Relaxed point defects in Zn2SiO4 (Pnma)

Each is one defect in a periodic cell, named by the atoms that it adds and removes. Nearby atoms may have rearranged, and its site needn't be the most stable one. Unless it was free, the lattice is the bulk crystal's, which may come from another functional.

Bi in place of one Zn atom (BiO64Si16Zn31, charge +2, atomic moments summing to 0.9 μB), loosely relaxed in HSE06:
112
Lattice="0 -6.6572 -10.1281 0 6.6572 -10.1281 10.2786 -6.6572 0" pbc="T T T"
O 8.764 -6.305 -19.197
Si 9.241 -4.877 -18.564
Zn 6.642 -3.314 -18.573
O 1.119 -1.889 -18.402
O 9.095 -4.962 -16.963
Zn 3.565 -3.36 -16.854
Si 0.932 -1.76 -16.738
Zn 3.59 -0.024 -16.74
O 6.798 -3.002 -16.649
O 4.52 -1.68 -16.526
O 9.654 -8.357 -16.351
O 1.649 -0.35 -16.349
O 1.714 -3.041 -16.174
Si 6.079 -1.672 -16.051
Zn 8.681 -6.662 -16.033
O 4.053 -5.007 -15.953
Zn 8.658 -3.288 -16.016
O 6.255 -1.674 -14.435
Si 4.226 -5.006 -14.338
Zn 1.589 0.018 -14.343
Zn 1.615 -3.373 -14.24
O 8.623 -6.318 -14.117
O 8.611 -3.649 -14.1
O 0.621 1.67 -14.016
O 3.472 -6.335 -13.76
O 5.77 -5.017 -13.847
O 3.461 0.326 -13.762
O 3.497 -3.682 -13.73
Zn 6.768 -6.672 -13.527
Si 9.348 -4.984 -13.528
Zn 6.735 -3.344 -13.524
Zn 6.721 0.001 -13.54
O 1.133 -1.652 -13.437
Zn 3.687 -6.651 -11.882
O 9.185 -4.985 -11.907
Zn 3.567 -3.318 -11.823
Si 0.941 -1.645 -11.82
Zn 3.552 -0.014 -11.823
O 6.798 -9.652 -11.597
O 6.806 -6.987 -11.588
O 6.82 -2.999 -11.595
O 6.798 -0.334 -11.597
O 4.519 -8.324 -11.449
O 4.525 -1.673 -11.429
O 9.67 -8.313 -11.346
O 1.714 -6.993 -11.279
O 1.689 -2.981 -11.237
O 9.705 -1.645 -11.247
O 1.685 -0.329 -11.216
O 1.715 3.676 -11.195
Zn 8.663 -9.954 -11.023
Si 6.083 -8.321 -10.997
Zn 8.682 -6.652 -10.999
Zn 8.668 -3.34 -10.981
Si 6.089 -1.673 -10.998
Zn 8.626 0.009 -11.038
O 3.936 -5.012 -10.855
O 4.01 1.649 -10.882
O 6.222 -8.314 -9.377
O 6.32 -1.675 -9.385
Si 4.198 -4.967 -9.258
Zn 1.703 -3.122 -9.312
Zn 1.614 0.01 -9.288
Si 4.233 1.622 -9.268
Zn 1.671 3.147 -9.327
Bi 1.39 -6.659 -9.218
O 8.502 -10.27 -9.08
O 8.589 -6.334 -9.067
O 8.602 -3.676 -9.056
O 0.575 -4.72 -8.855
O 0.6 1.626 -8.92
O 5.73 -5.032 -8.787
O 5.795 1.618 -8.827
O 3.477 0.31 -8.675
O 3.51 2.963 -8.663
O 3.403 -6.315 -8.634
O 3.464 -3.662 -8.649
Si 9.319 -5.013 -8.462
Zn 6.743 -3.354 -8.454
Zn 6.791 -0.024 -8.47
Zn 6.759 -6.684 -8.444
O 1.097 -1.605 -8.334
O 9.14 -5.007 -6.845
Zn 3.551 -3.295 -6.707
Si 0.933 -1.639 -6.713
Zn 3.545 -0.006 -6.738
O 6.856 -0.363 -6.556
O 6.8 -6.992 -6.51
O 6.797 -3.023 -6.53
O 4.539 -1.653 -6.401
O 9.659 -8.309 -6.248
O 1.675 -2.98 -6.159
O 1.682 -0.321 -6.125
Zn 8.669 -6.657 -5.903
Zn 8.639 -3.367 -5.906
Si 6.096 -1.672 -5.947
O 3.997 -4.982 -5.817
O 6.291 -1.665 -4.331
Si 4.197 -4.988 -4.195
Zn 1.608 -3.343 -4.243
Zn 1.597 0.008 -4.214
O 8.603 -6.334 -3.963
O 8.604 -3.674 -3.974
O 0.619 1.644 -3.82
O 5.75 -4.992 -3.739
O 3.461 -3.66 -3.609
Si 9.335 -5.001 -3.382
Zn 6.733 -3.331 -3.402
O 1.107 -1.679 -3.303
O 9.175 -4.987 -1.756
Zn 3.592 -3.346 -1.689
Si 0.93 -1.723 -1.708

Mn in place of one Zn atom (MnO64Si16Zn31, charge +3, atomic moments summing to 3.8 μB), relaxed in r2SCAN:
112
Lattice="0 -6.6572 -10.1281 0 6.6572 -10.1281 10.2786 -6.6572 0" pbc="T T T"
Si 9.348 -5.004 -18.61
Zn 6.773 -3.351 -18.622
O 1.18 -1.643 -18.529
O 9.201 -4.994 -16.996
Zn 3.604 -3.347 -16.864
Si 0.946 -1.671 -16.843
O 6.831 -2.999 -16.697
O 4.533 -1.652 -16.571
O 9.653 -8.342 -16.476
O 1.714 -2.983 -16.299
O 1.645 -0.294 -16.325
Zn 8.689 -6.664 -16.07
Zn 8.688 -3.326 -16.068
Si 6.101 -1.667 -16.093
O 4.008 -5.005 -15.934
O 6.267 -1.671 -14.47
Si 4.207 -4.987 -14.316
Zn 1.607 -3.324 -14.347
Zn 1.577 0.047 -14.339
O 8.636 -6.314 -14.154
O 8.602 -3.65 -14.146
O 0.636 1.716 -13.989
O 5.769 -5.002 -13.859
O 3.452 0.343 -13.752
O 3.449 -6.296 -13.683
O 3.474 -3.641 -13.745
Zn 6.735 -3.331 -13.552
Zn 6.727 -0.005 -13.553
Zn 6.773 -6.654 -13.538
Si 9.346 -4.972 -13.539
O 1.142 -1.643 -13.451
O 9.138 -4.987 -11.923
Zn 3.626 -6.664 -11.804
Zn 3.505 -3.303 -11.83
Si 0.921 -1.648 -11.829
Zn 3.532 -0.011 -11.817
Si 0.929 4.931 -11.674
O 6.802 -9.66 -11.624
O 6.798 -6.988 -11.608
O 6.783 -3.018 -11.623
O 6.789 -0.351 -11.621
O 4.491 -1.673 -11.451
O 4.499 -8.327 -11.417
O 9.635 -8.305 -11.384
O 9.645 -1.684 -11.279
O 1.632 -2.999 -11.224
O 1.667 -0.334 -11.204
Zn 8.676 -9.968 -11.051
O 1.687 3.606 -11.144
Si 6.084 -8.33 -11.006
Zn 8.672 -6.649 -11.005
Zn 8.626 -3.353 -10.983
Si 6.06 -1.685 -11.013
Zn 8.63 -0.008 -11.046
O 1.677 -7.066 -10.88
O 3.901 -4.988 -10.862
O 4.026 1.64 -10.886
O 6.292 -8.341 -9.388
O 6.281 -1.699 -9.394
Si 4.116 -4.931 -9.258
Zn 1.615 -3.21 -9.301
Zn 1.606 0.007 -9.278
Si 4.245 1.635 -9.269
Zn 1.664 3.21 -9.246
O 8.675 -10.336 -9.115
Mn 1.53 -6.652 -9.131
O 8.594 -6.339 -9.076
O 8.563 -3.684 -9.061
O 8.716 0.286 -9.087
O 0.721 -5.025 -8.902
O 0.608 1.648 -8.906
O 5.644 -5.064 -8.755
O 5.817 1.629 -8.832
O 3.474 0.326 -8.665
O 3.521 2.98 -8.662
O 3.231 -6.251 -8.642
O 3.427 -3.606 -8.64
Zn 6.75 -6.678 -8.471
Si 9.316 -5.007 -8.464
Zn 6.697 -3.377 -8.456
Zn 6.783 -0.042 -8.496
O 1.116 -1.636 -8.321
O 9.134 -5 -6.844
Zn 3.526 -3.275 -6.696
Si 0.93 -1.638 -6.698
Zn 3.535 0.007 -6.741
Zn 3.576 -6.66 -6.61
O 6.847 -0.344 -6.567
O 6.819 -6.979 -6.543
O 6.783 -3.013 -6.54
O 4.518 -1.635 -6.39
O 9.649 -8.311 -6.242
O 1.671 -2.957 -6.076
O 1.673 -0.309 -6.104
Si 6.088 -1.655 -5.951
Zn 8.672 -6.652 -5.921
Zn 8.644 -3.34 -5.945
O 3.99 -4.961 -5.821
O 6.292 -1.65 -4.33
Si 4.197 -4.973 -4.194
Zn 1.601 0.04 -4.196
Zn 1.614 -3.265 -4.144
O 8.605 -6.323 -3.996
O 8.601 -3.654 -4.011
O 0.624 1.688 -3.868
O 5.763 -4.994 -3.752
O 3.476 -3.641 -3.583
Si 9.337 -4.984 -3.411
Zn 6.73 -3.326 -3.428
O 1.238 -1.572 -3.129
O 9.164 -5 -1.785
Zn 3.567 -3.352 -1.652

Mn in place of one Zn atom (MnO64Si16Zn31, charge -1, atomic moments summing to 4.2 μB), relaxed in r2SCAN:
112
Lattice="0 -6.6572 -10.1281 0 6.6572 -10.1281 10.2786 -6.6572 0" pbc="T T T"
Si 9.314 -4.951 -18.587
Zn 6.7 -3.319 -18.575
O 1.115 -1.729 -18.454
O 9.133 -4.98 -16.965
Zn 3.539 -3.33 -16.862
Si 0.939 -1.697 -16.835
O 6.807 -2.999 -16.645
O 4.514 -1.667 -16.515
O 9.656 -8.332 -16.378
O 1.671 -0.344 -16.275
O 1.68 -3.019 -16.232
Zn 8.688 -6.66 -16.056
Si 6.077 -1.662 -16.055
O 4.017 -4.994 -15.95
Zn 8.676 -3.316 -16.044
O 6.267 -1.663 -14.433
Si 4.203 -4.995 -14.328
Zn 1.599 -3.343 -14.304
Zn 1.599 -0.002 -14.34
O 8.608 -6.331 -14.124
O 8.606 -3.658 -14.116
O 0.622 1.659 -13.997
O 5.765 -4.997 -13.866
O 3.467 -6.33 -13.74
O 3.476 -3.66 -13.73
O 3.466 0.327 -13.737
Zn 6.741 -6.657 -13.524
Si 9.339 -4.996 -13.53
Zn 6.735 -3.333 -13.52
Zn 6.736 0.005 -13.521
O 1.126 -1.663 -13.417
O 9.155 -4.996 -11.907
Zn 3.549 -6.653 -11.81
Zn 3.556 -3.322 -11.8
Si 0.944 -1.66 -11.795
Zn 3.544 -0.001 -11.804
O 6.807 -9.655 -11.589
O 6.815 -6.985 -11.591
O 6.815 -2.998 -11.589
O 6.818 -0.325 -11.59
O 4.516 -8.317 -11.463
O 4.523 -1.658 -11.453
O 9.662 -8.324 -11.328
O 1.673 -6.989 -11.259
O 9.66 -1.664 -11.341
O 1.686 -2.992 -11.205
O 1.674 -0.322 -11.206
O 1.674 3.657 -11.214
Zn 8.674 -9.978 -10.984
Si 6.077 -8.317 -10.999
Zn 8.684 -6.662 -10.988
Zn 8.685 -3.327 -10.991
Si 6.087 -1.66 -10.997
Zn 8.684 -0.003 -10.989
O 4.012 -4.992 -10.881
O 4.008 1.666 -10.885
O 6.252 -8.313 -9.375
O 6.281 -1.657 -9.375
Mn 1.55 -6.647 -9.259
Si 4.216 -4.987 -9.259
Zn 1.622 -3.296 -9.271
Zn 1.599 0.007 -9.275
Si 4.198 1.661 -9.262
Zn 1.599 3.306 -9.285
O 8.56 -10.291 -9.053
O 8.603 -6.33 -9.057
O 8.611 -3.656 -9.06
O 8.623 0.348 -9.057
O 0.593 -4.905 -8.913
O 0.618 1.657 -8.928
O 5.779 -4.983 -8.809
O 5.759 1.661 -8.802
O 3.496 -6.322 -8.658
O 3.481 -3.651 -8.67
O 3.466 0.325 -8.672
O 3.466 2.996 -8.668
Zn 6.736 -6.653 -8.455
Si 9.336 -4.995 -8.466
Zn 6.746 -3.323 -8.458
Zn 6.75 0.01 -8.46
O 1.126 -1.648 -8.352
O 9.148 -4.995 -6.843
Zn 3.547 -6.664 -6.731
Zn 3.548 -3.322 -6.737
Si 0.942 -1.659 -6.729
Zn 3.544 -0.002 -6.738
O 6.81 -6.985 -6.522
O 6.812 -3.004 -6.525
O 6.821 -0.332 -6.53
O 4.522 -1.661 -6.395
O 9.659 -8.319 -6.267
O 1.676 -2.998 -6.148
O 1.676 -0.325 -6.137
Zn 8.681 -6.66 -5.921
Zn 8.676 -3.334 -5.918
Si 6.085 -1.664 -5.936
O 4.006 -4.992 -5.822
O 6.272 -1.665 -4.313
Si 4.197 -4.994 -4.2
Zn 1.599 -3.342 -4.219
Zn 1.596 -0.001 -4.207
O 8.606 -6.331 -3.989
O 8.604 -3.661 -3.988
O 0.621 1.657 -3.847
O 5.76 -4.993 -3.74
O 3.466 -3.657 -3.609
Si 9.336 -4.995 -3.394
Zn 6.734 -3.331 -3.393
O 1.112 -1.68 -3.318
O 9.147 -4.989 -1.771
Zn 3.547 -3.325 -1.678
Si 0.938 -1.674 -1.696

Mn in place of one Zn atom (MnO64Si16Zn31, atomic moments summing to 4.7 μB), relaxed in r2SCAN:
112
Lattice="0 -6.6572 -10.1281 0 6.6572 -10.1281 10.2786 -6.6572 0" pbc="T T T"
Si 9.31 -4.946 -18.595
Zn 6.699 -3.318 -18.582
O 1.122 -1.733 -18.442
O 9.121 -4.979 -16.973
Zn 3.534 -3.329 -16.85
Si 0.941 -1.701 -16.824
O 6.806 -2.999 -16.654
O 4.513 -1.667 -16.513
O 9.655 -8.333 -16.374
O 1.671 -0.348 -16.263
O 1.679 -3.021 -16.214
Zn 8.688 -6.66 -16.065
Zn 8.673 -3.314 -16.051
Si 6.078 -1.662 -16.063
O 4.009 -4.994 -15.94
O 6.276 -1.662 -14.442
Si 4.202 -4.996 -14.319
Zn 1.604 -3.346 -14.288
Zn 1.598 -0.002 -14.333
O 8.608 -6.33 -14.135
O 8.605 -3.658 -14.126
O 0.622 1.659 -13.997
O 5.767 -4.997 -13.868
O 3.466 -6.33 -13.731
O 3.478 -3.661 -13.716
O 3.463 0.328 -13.725
Zn 6.744 -6.657 -13.535
Si 9.337 -4.995 -13.54
Zn 6.737 -3.333 -13.53
Zn 6.74 0.005 -13.529
O 1.134 -1.662 -13.408
O 9.146 -4.997 -11.917
Zn 3.547 -6.653 -11.802
Zn 3.554 -3.32 -11.789
Si 0.946 -1.66 -11.786
Zn 3.54 0 -11.795
O 6.807 -9.654 -11.601
O 6.818 -6.987 -11.604
O 6.816 -2.997 -11.601
O 6.821 -0.325 -11.601
O 4.516 -8.317 -11.465
O 4.524 -1.656 -11.453
O 9.662 -8.324 -11.328
O 1.672 -6.989 -11.253
O 9.659 -1.666 -11.343
O 1.688 -2.989 -11.194
O 1.673 -0.322 -11.196
O 1.673 3.657 -11.204
Zn 8.671 -9.977 -10.992
Si 6.079 -8.317 -11.009
Zn 8.684 -6.662 -10.996
Zn 8.684 -3.328 -11.002
Si 6.09 -1.659 -11.007
Zn 8.686 -0.003 -10.995
O 4.008 -4.991 -10.874
O 3.997 1.667 -10.874
O 6.26 -8.313 -9.385
O 6.292 -1.657 -9.386
Si 4.217 -4.986 -9.252
Zn 1.626 -3.295 -9.262
Zn 1.598 0.007 -9.268
Si 4.194 1.661 -9.252
Zn 1.6 3.306 -9.277
Mn 1.555 -6.648 -9.25
O 8.555 -10.289 -9.063
O 8.603 -6.33 -9.068
O 8.612 -3.657 -9.073
O 8.621 0.352 -9.067
O 0.592 -4.902 -8.912
O 0.618 1.657 -8.929
O 5.784 -4.982 -8.811
O 5.758 1.661 -8.801
O 3.484 -3.65 -8.66
O 3.463 0.326 -8.66
O 3.464 2.995 -8.654
O 3.503 -6.321 -8.647
Zn 6.738 -6.653 -8.464
Si 9.333 -4.995 -8.476
Zn 6.751 -3.323 -8.47
Zn 6.751 0.01 -8.469
O 1.135 -1.646 -8.343
O 9.139 -4.995 -6.853
Zn 3.544 -6.664 -6.723
Zn 3.547 -3.323 -6.729
Si 0.944 -1.659 -6.721
Zn 3.54 -0.002 -6.728
O 6.812 -6.987 -6.533
O 6.813 -3.003 -6.538
O 6.822 -0.334 -6.542
O 4.522 -1.661 -6.395
O 9.658 -8.319 -6.268
O 1.678 -2.997 -6.139
O 1.675 -0.325 -6.125
Zn 8.681 -6.66 -5.93
Zn 8.675 -3.335 -5.926
Si 6.087 -1.665 -5.946
O 3.997 -4.993 -5.812
O 6.28 -1.665 -4.324
Si 4.195 -4.994 -4.19
Zn 1.6 -3.344 -4.214
Zn 1.596 -0.001 -4.197
O 8.606 -6.33 -4
O 8.602 -3.662 -3.998
O 0.621 1.656 -3.844
O 5.76 -4.994 -3.74
O 3.465 -3.659 -3.598
Si 9.333 -4.995 -3.401
Zn 6.735 -3.332 -3.403
O 1.118 -1.683 -3.311
O 9.136 -4.989 -1.779
Zn 3.544 -3.324 -1.67
Si 0.94 -1.675 -1.689

Mn in place of one Zn atom (MnO64Si16Zn31, charge +2, atomic moments summing to 2.9 μB), relaxed in r2SCAN:
112
Lattice="0 -6.6572 -10.1281 0 6.6572 -10.1281 10.2786 -6.6572 0" pbc="T T T"
Si 9.346 -5.004 -18.608
Zn 6.771 -3.348 -18.622
O 1.18 -1.642 -18.53
O 9.201 -4.995 -16.995
Zn 3.606 -3.352 -16.863
Si 0.949 -1.67 -16.841
O 6.831 -3 -16.697
Zn 3.581 -0.005 -16.729
O 4.536 -1.656 -16.577
O 9.658 -8.339 -16.476
O 1.714 -2.985 -16.304
O 1.652 -0.296 -16.323
Zn 8.688 -6.664 -16.061
Zn 8.688 -3.323 -16.061
Si 6.104 -1.666 -16.094
O 4.009 -5.006 -15.932
O 6.264 -1.672 -14.472
Si 4.202 -4.986 -14.312
Zn 1.603 -3.326 -14.346
Zn 1.576 0.048 -14.331
O 8.635 -6.32 -14.147
O 8.602 -3.646 -14.139
O 0.63 1.711 -13.991
O 5.76 -5.002 -13.851
O 3.454 0.338 -13.76
O 3.447 -6.3 -13.685
O 3.469 -3.638 -13.749
Zn 6.727 -0.002 -13.555
Zn 6.768 -6.653 -13.54
Si 9.34 -4.974 -13.542
Zn 6.733 -3.331 -13.549
O 1.138 -1.645 -13.448
O 9.14 -4.987 -11.922
Zn 3.638 -6.666 -11.811
Zn 3.505 -3.3 -11.836
Si 0.922 -1.646 -11.825
Zn 3.539 -0.01 -11.821
Si 0.931 4.928 -11.676
O 6.8 -9.663 -11.617
O 6.788 -6.983 -11.603
O 6.784 -3.022 -11.614
O 6.79 -0.349 -11.617
O 4.496 -1.674 -11.451
O 4.499 -8.331 -11.414
O 9.638 -8.304 -11.376
O 9.651 -1.682 -11.271
O 1.631 -3.001 -11.221
O 1.672 -0.333 -11.207
Zn 8.677 -9.968 -11.056
Zn 8.63 -0.008 -11.05
O 1.689 3.605 -11.145
Si 6.086 -8.331 -11.007
Zn 8.665 -6.649 -11.01
Zn 8.626 -3.354 -10.986
Si 6.064 -1.685 -11.015
O 1.68 -7.069 -10.882
O 3.896 -4.99 -10.861
O 4.023 1.643 -10.888
O 6.29 -8.338 -9.386
O 6.282 -1.696 -9.394
Si 4.117 -4.929 -9.257
Zn 1.615 -3.204 -9.299
Zn 1.61 0.006 -9.28
Si 4.242 1.636 -9.27
Zn 1.664 3.209 -9.246
O 8.677 -10.336 -9.113
Mn 1.532 -6.649 -9.134
O 8.59 -6.335 -9.078
O 8.568 -3.679 -9.06
O 8.712 0.289 -9.089
O 0.72 -5.025 -8.9
O 0.606 1.648 -8.909
O 5.645 -5.06 -8.759
O 5.815 1.632 -8.834
O 3.476 0.325 -8.668
O 3.523 2.986 -8.665
O 3.235 -6.249 -8.638
O 3.427 -3.605 -8.642
Zn 6.75 -6.677 -8.467
Si 9.315 -5.007 -8.466
Zn 6.704 -3.371 -8.457
Zn 6.778 -0.04 -8.494
O 1.113 -1.634 -8.322
O 9.135 -4.998 -6.846
Zn 3.526 -3.272 -6.692
Si 0.931 -1.639 -6.696
Zn 3.535 0.003 -6.74
O 6.851 -0.342 -6.567
O 6.815 -6.975 -6.541
O 6.793 -3.012 -6.542
O 4.527 -1.638 -6.399
O 9.649 -8.311 -6.245
O 1.664 -2.968 -6.087
O 1.672 -0.309 -6.11
Si 6.092 -1.656 -5.954
Zn 8.674 -6.652 -5.918
Zn 8.649 -3.341 -5.936
O 3.994 -4.961 -5.822
O 6.292 -1.651 -4.333
Si 4.195 -4.974 -4.192
Zn 1.605 -3.272 -4.152
Zn 1.598 0.038 -4.201
O 8.607 -6.328 -3.99
O 8.605 -3.649 -4.003
O 0.622 1.686 -3.869
O 5.757 -4.992 -3.746
O 3.469 -3.639 -3.592
Si 9.335 -4.985 -3.414
Zn 6.731 -3.327 -3.427
O 1.232 -1.576 -3.132
O 9.17 -4.999 -1.784
Zn 3.569 -3.354 -1.664

Mn in place of one Zn atom (MnO160Si40Zn79, charge +1, atomic moments summing to 3.8 μB), relaxed in r2SCAN:
280
Lattice="-10.2786 -6.6572 10.1281 10.2786 -6.6572 10.1281 0 6.6572 15.1922" pbc="T T T"
Si 0.98 -1.683 3.434
O -0.602 -1.678 3.784
O 1.671 -0.317 3.99
Zn -1.575 -0.003 4.168
Zn 1.612 -3.347 5.964
Zn 1.606 0.01 5.956
O -1.664 -3.653 6.109
O -1.651 0.322 6.094
O 0.634 1.668 6.262
O 3.478 -3.66 6.545
Zn -3.53 -3.331 6.712
Si -0.934 1.66 6.702
O 1.147 -1.664 6.85
O -1.149 -4.989 8.331
O -1.141 1.658 8.321
Zn 3.543 -3.325 8.479
Si 0.943 -1.664 8.476
O -3.478 -3.01 8.645
O -3.467 -0.339 8.644
O 4.513 -1.66 8.802
O -0.625 -1.668 8.91
O 1.676 -2.998 9.07
O 1.669 -0.326 9.071
Zn -1.609 -3.322 9.248
Si -4.198 -1.672 9.244
Zn -1.604 -0.007 9.244
O -6.376 -5.002 9.445
O 4.01 -4.994 9.385
O -3.998 -1.677 10.866
Zn 1.611 -6.645 11.01
Si 4.216 -4.998 11.005
Zn 1.62 -3.332 11.003
Zn 1.609 0.008 11.005
Mn -8.761 -6.632 11.128
Si -6.136 -4.956 11.055
O -1.675 -6.326 11.175
O 8.691 -6.345 11.167
O -1.697 -3.667 11.176
O -1.662 0.326 11.172
O -1.663 2.998 11.181
O 0.622 -4.984 11.328
O 0.635 1.673 11.341
O 5.791 -5.003 11.436
O -4.579 -5.027 11.495
O 3.483 -6.33 11.603
O 3.49 -3.662 11.604
O -6.819 -3.6 11.635
O 3.471 0.332 11.611
O -6.962 -6.242 11.713
Zn -3.521 -6.66 11.788
Zn 6.772 -6.66 11.768
Si -0.945 -4.99 11.771
Si 9.348 -4.974 11.752
Zn -3.555 -3.348 11.789
Zn 6.741 -3.326 11.769
Zn -3.526 -0.005 11.777
Si -0.935 1.66 11.774
O 1.154 -1.666 11.917
O -1.144 -4.989 13.392
O 9.203 -4.985 13.372
O -1.136 1.653 13.395
Si 0.951 -8.314 13.541
Zn 3.55 -6.66 13.533
Zn 3.543 -3.333 13.538
Si 0.95 -1.67 13.538
Zn 3.546 -0.017 13.536
Zn -6.692 -6.658 13.646
Zn -6.747 -3.289 13.578
Si 0.91 4.965 13.585
O -3.459 -6.981 13.719
O 6.847 -6.992 13.694
O -3.478 -3.003 13.713
O 6.829 -3.004 13.696
O -3.458 -0.332 13.708
O -5.748 -8.323 13.859
O 4.537 -8.316 13.858
O 4.527 -1.675 13.862
O -5.762 -1.643 13.879
O -0.616 -8.316 13.986
O -0.617 -1.671 13.979
O -0.657 4.964 13.993
O 1.683 -6.979 14.133
O 1.681 -3.003 14.136
O 1.68 -0.336 14.138
O 1.673 3.646 14.156
Si -4.177 -8.321 14.311
Si 6.103 -8.319 14.299
Zn -1.588 -6.653 14.318
Zn -1.606 -3.323 14.311
Zn 8.689 -3.321 14.308
Si -4.193 -1.659 14.312
Si 6.094 -1.672 14.3
Zn -1.596 -0.015 14.313
Zn -1.636 3.294 14.319
O -6.275 -4.963 14.474
O 4.013 -4.997 14.452
O 4.001 1.655 14.458
O -3.995 -8.317 15.932
O 6.304 -8.318 15.919
O -3.989 -1.662 15.932
O 6.3 -1.673 15.92
Zn 1.594 -9.975 16.067
Zn 1.617 -6.642 16.061
Si -6.076 -4.973 16.099
Si 4.211 -4.997 16.074
Zn -8.678 -3.318 16.078
Zn 1.616 -3.336 16.067
Zn 1.622 -0.026 16.069
Si 4.219 1.647 16.077
Zn 1.645 3.244 16.058
O -1.671 -10.311 16.245
O -1.666 -6.323 16.245
O -1.666 -3.653 16.24
O 8.615 -3.666 16.23
O -1.668 0.321 16.243
O -1.65 2.993 16.252
O 0.631 -4.99 16.398
O 0.636 1.637 16.411
O -4.511 -4.984 16.534
O 5.779 -4.999 16.512
O -4.506 1.667 16.519
O 3.46 -10.302 16.683
O -6.807 -6.321 16.668
O 3.48 -6.331 16.67
O 3.48 -3.663 16.671
O -6.815 -3.644 16.689
O 3.481 0.32 16.676
O 3.496 2.988 16.678
Zn -3.538 -9.989 16.839
Zn 6.759 -6.657 16.843
Zn -3.527 -6.647 16.845
Si -0.936 -4.986 16.84
Zn 6.752 -3.337 16.843
Zn 6.761 -0.009 16.844
Si -0.935 1.648 16.846
Zn -3.523 3.32 16.843
Zn -3.523 -3.325 16.854
Zn -3.535 0.003 16.851
O 1.137 -8.306 16.977
O 1.148 -1.676 16.991
O 1.251 4.982 16.973
O -1.139 -11.65 18.463
O -1.14 -4.983 18.461
O -1.13 1.654 18.467
Zn 3.526 -9.975 18.603
Si 0.935 -8.3 18.595
Zn -6.742 -6.658 18.607
Zn 3.546 -6.656 18.6
Zn -6.748 -3.315 18.62
Zn 3.534 -3.331 18.603
Si 0.944 -1.667 18.612
Zn -6.743 0.003 18.608
Zn 3.541 -0.018 18.608
Zn 3.582 3.307 18.607
O -3.471 -9.652 18.77
O -3.469 -6.981 18.774
O -3.471 -2.992 18.784
O 6.82 -3.005 18.771
O -3.473 -0.322 18.782
O 6.811 -0.335 18.774
O -3.451 3.657 18.77
O 4.51 -8.326 18.94
O -5.77 -1.657 18.945
O 4.519 -1.675 18.93
O -0.629 -8.304 19.042
O -0.623 -1.663 19.051
O 1.657 -9.644 19.189
O 1.675 -6.978 19.202
O -8.61 -2.986 19.23
O 1.674 -3.001 19.209
O 1.675 -0.331 19.205
O 1.711 3.654 19.211
Zn -1.604 -9.964 19.344
Si -4.198 -8.316 19.368
Zn -1.609 -6.643 19.378
Zn -1.605 -3.319 19.381
Zn 8.683 -3.332 19.377
Si -4.201 -1.657 19.38
Si 6.087 -1.673 19.368
Zn -1.609 -0.011 19.384
Zn -1.596 3.321 19.372
O -6.287 -4.989 19.522
O 4.001 -4.994 19.521
O 4.01 1.649 19.524
O -6.296 1.662 19.545
O -3.989 -8.319 20.989
O -4.005 -1.656 21.003
O 6.288 -1.671 20.99
Zn 1.637 -9.882 21.112
Zn 1.604 -6.623 21.127
Si -6.081 -4.99 21.142
Si 4.203 -4.993 21.142
Zn 1.612 -3.324 21.139
Zn 1.607 0 21.136
Si 4.203 1.657 21.147
Zn -8.674 -3.315 21.158
Si -6.092 1.672 21.164
O -1.655 -10.314 21.28
O -1.67 -6.318 21.307
O -1.677 -3.647 21.311
O -1.68 0.333 21.312
O 0.671 -11.613 21.401
O 0.621 -4.977 21.467
O 0.624 1.661 21.462
O -4.515 -4.987 21.584
O 5.771 -5.002 21.579
O -4.527 1.668 21.606
O 5.771 1.661 21.584
O 3.468 -6.326 21.739
O -6.808 -3.653 21.743
O 3.476 -3.658 21.74
O 3.47 0.326 21.743
O -6.837 0.351 21.785
Zn -3.533 -6.647 21.906
Si -0.946 -4.981 21.906
Zn -3.538 -3.325 21.911
Zn 6.746 -3.34 21.901
Zn -3.54 0.007 21.92
Zn 6.739 -0.003 21.898
Si -0.943 1.666 21.903
O 1.126 -8.283 22.061
O 1.141 -1.661 22.055
O -9.099 -1.629 22.11
O -1.152 -4.982 23.526
Si 0.937 -8.299 23.685
Zn 3.537 -6.641 23.67
Zn -6.728 -3.339 23.668
Zn 3.527 -3.321 23.67
Si 0.934 -1.659 23.676
Zn -6.777 -0.006 23.692
Zn 3.528 -0.005 23.673
O -3.466 -6.989 23.833
O -3.494 -2.989 23.847
O 6.797 -3.007 23.834
O 6.802 -0.333 23.832
O -3.494 -0.319 23.855
O -5.799 -1.652 24.036
O 4.507 -1.663 24.011
O -0.63 -8.309 24.117
O -0.636 -1.66 24.109
O 1.661 -9.642 24.272
O 1.673 -6.971 24.281
O 1.665 -2.993 24.273
O 1.663 -0.323 24.272
Zn -1.609 -6.648 24.44
Zn -1.616 -3.318 24.441
Si 6.077 -1.669 24.434
O -8.687 -0.355 24.421
Zn -1.613 -0.001 24.434
Zn 8.655 -0.009 24.409
Si -4.218 -1.656 24.451
O 3.997 -4.982 24.592
O -4.018 -1.662 26.073
O 6.312 -1.664 26.052
Zn 1.61 -6.645 26.211
Si 4.203 -4.985 26.212
Zn 1.614 -3.326 26.203
O -1.659 -6.326 26.372
O -1.667 -3.655 26.371
O 0.633 -4.984 26.536
O -4.495 -5.003 26.643
O 3.474 -6.321 26.81
O 3.477 -3.652 26.814
Si -0.935 -4.989 26.969
Zn -3.526 -3.336 26.973
O 1.145 -8.314 27.127
O 1.148 -1.657 27.113
O -1.141 -4.991 28.591
Si 0.939 -8.315 28.748
Zn 3.545 -3.322 28.744
O -3.458 -2.999 28.905
O -0.627 -8.319 29.188
O 1.668 -6.978 29.342
O 1.679 -2.991 29.334
Zn -1.609 -6.658 29.503
Zn -1.587 -3.322 29.505
Zn 1.595 -6.638 31.258
O -1.667 -6.329 31.439
O 0.626 -4.982 31.601
Si -0.944 -4.99 32.031
